Relaxed surfaces of ErPt7 (Fm-3m)

Miller indices refer to the conventional cell with roughly a = 8.1 Å. A slab's termination, or an adsorbate's site, needn't be the most stable one. Unless it was free, the lattice is the bulk crystal's, which may come from another functional.

A (111) slab (3 Er and 21 Pt atoms), relaxed in r2SCAN with the first 8 atoms held:
24
Lattice="5.6624 0 0 -2.8312 4.9038 0 0 0 26.8383" pbc="T T F"
Pt 1.416 0.817 12.263
Pt 4.247 0.817 12.263
Er 0 3.269 12.263
Pt 2.831 3.269 12.263
Pt 0 0 14.575
Pt 2.831 0 14.575
Pt -1.416 2.452 14.575
Pt 1.416 2.452 14.575
Er 0 0 7.369
Pt 2.831 0.027 7.718
Pt 1.439 2.438 7.718
Pt 4.223 2.438 7.718
Pt 0 1.611 9.944
Pt -1.436 4.098 9.944
Pt 1.436 4.098 9.944
Pt 2.831 1.635 9.987
Pt 0 1.626 16.849
Pt -1.423 4.091 16.849
Pt 1.423 4.091 16.849
Er 2.831 1.635 16.98
Pt 0 3.269 19.099
Pt 1.406 0.812 19.202
Pt 4.256 0.812 19.202
Pt 2.831 3.28 19.202

A (110) slab (4 Er and 28 Pt atoms), relaxed in r2SCAN:
32
Lattice="5.6624 0 0 0 8.0078 0 0 0 26.6048" pbc="T T F"
Pt 1.417 2.113 7.918
Pt 4.245 2.113 7.918
Er 0 7.861 8.735
Pt 2.831 0.015 9.119
Pt 2.831 4.138 9.101
Pt 0 4.052 9.159
Pt 1.407 6.043 10.383
Pt 4.255 6.043 10.383
Pt 1.391 1.93 10.554
Pt 4.271 1.93 10.554
Er 2.831 4 11.842
Pt 0 7.94 11.844
Pt 0 4.009 11.918
Pt 2.831 7.931 11.91
Pt 1.423 1.968 13.291
Pt 4.239 1.968 13.291
Pt 1.408 5.972 13.314
Pt 4.254 5.972 13.314
Pt 2.831 0.006 14.686
Pt 0 3.927 14.695
Pt 2.831 3.936 14.761
Er 0 8.004 14.762
Pt 1.44 5.934 16.05
Pt 4.222 5.934 16.05
Pt 1.424 2.04 16.222
Pt 4.238 2.04 16.222
Pt 2.831 0.048 17.446
Pt 0 0.134 17.504
Pt 0 4.019 17.486
Er 2.831 3.857 17.87
Pt 1.414 6.117 18.686
Pt 4.249 6.117 18.686

A (331) slab (6 Er and 42 Pt atoms), relaxed in r2SCAN with the first 20 atoms held:
48
Lattice="5.6624 0 0 2.8312 12.3409 0 0 0 26.3027" pbc="T T F"
Pt 1.416 2.923 11.314
Pt 4.247 2.923 11.314
Pt 2.831 9.093 11.314
Er 5.662 9.093 11.314
Pt 2.831 5.196 12.233
Pt 5.662 5.196 12.233
Pt 4.247 11.367 12.233
Pt 7.078 11.367 12.233
Pt 2.831 1.299 13.151
Er 5.662 1.299 13.151
Pt 4.247 7.469 13.151
Pt 7.078 7.469 13.151
Pt 1.416 3.572 14.07
Pt 4.247 3.572 14.07
Pt 2.831 9.743 14.07
Pt 5.662 9.743 14.07
Er 2.831 5.846 14.988
Pt 5.662 5.846 14.988
Pt 4.247 12.016 14.988
Pt 7.078 12.016 14.988
Er 5.662 0.042 7.53
Pt 2.831 0.117 7.825
Pt 1.422 2.243 8.642
Pt 4.24 2.241 8.643
Pt 5.661 8.444 8.737
Pt 2.831 8.422 8.79
Er 2.831 4.631 9.153
Pt 4.227 10.704 9.294
Pt 7.098 10.704 9.294
Pt 5.662 4.48 9.522
Pt 4.255 6.701 10.335
Pt 7.068 6.701 10.334
Pt 5.663 0.567 10.363
Pt 2.83 0.613 10.479
Pt 4.245 8.18 15.843
Pt 7.081 8.18 15.842
Pt 2.832 2.022 15.941
Pt 5.662 2.048 15.918
Pt 1.414 4.189 16.84
Pt 4.248 4.189 16.84
Pt 2.831 10.393 17.004
Er 5.663 10.408 17.071
Pt 1.407 0.396 17.557
Pt 4.256 0.395 17.558
Pt 5.663 6.341 17.647
Pt 2.833 6.263 17.716
Pt 4.236 8.439 18.489
Pt 7.091 8.438 18.489

A (211) slab (7 Er and 49 Pt atoms), relaxed in r2SCAN with the first 24 atoms held:
56
Lattice="5.6624 0 0 0 13.8699 0 0 0 25.9048" pbc="T T F"
Pt 1.416 2.312 10.909
Pt 4.247 2.312 10.909
Pt 1.416 9.247 10.909
Pt 4.247 9.247 10.909
Er 0 0 11.726
Pt 2.831 0 11.726
Pt 0 6.935 11.726
Pt 2.831 6.935 11.726
Pt 1.416 4.623 12.544
Pt 4.247 4.623 12.544
Pt 1.416 11.558 12.544
Pt 4.247 11.558 12.544
Pt 0 2.312 13.361
Pt 2.831 2.312 13.361
Pt 0 9.247 13.361
Er 2.831 9.247 13.361
Pt 1.416 0 14.178
Pt 4.247 0 14.178
Pt 1.416 6.935 14.178
Pt 4.247 6.935 14.178
Er 0 4.623 14.996
Pt 2.831 4.623 14.996
Pt 0 11.558 14.996
Pt 2.831 11.558 14.996
Pt 1.397 4.474 7.819
Pt 4.266 4.474 7.819
Pt 1.458 11.492 7.855
Pt 4.204 11.492 7.855
Er 0 9.154 8.17
Pt 2.831 2.232 8.459
Pt 0 2.256 8.533
Pt 2.831 9.249 8.519
Pt 1.403 0.021 9.184
Pt 4.259 0.021 9.184
Pt 1.41 6.956 9.2
Pt 4.252 6.956 9.2
Er 2.831 4.627 10.082
Pt 0 11.543 10.129
Pt 0 4.687 10.164
Pt 2.831 11.605 10.185
Pt 1.456 2.239 15.696
Pt 4.207 2.239 15.696
Pt 1.379 9.247 15.793
Pt 4.284 9.247 15.793
Pt 0 0.017 16.675
Pt 0 7.058 16.72
Pt 2.831 7.075 16.704
Er 2.831 0.124 17.178
Pt 1.387 4.919 17.441
Pt 4.275 4.919 17.441
Pt 1.364 11.604 17.376
Pt 4.298 11.604 17.376
Pt 0 2.608 17.891
Pt 2.831 2.738 17.992
Pt 2.831 9.437 18.078
Er 0 9.242 18.353
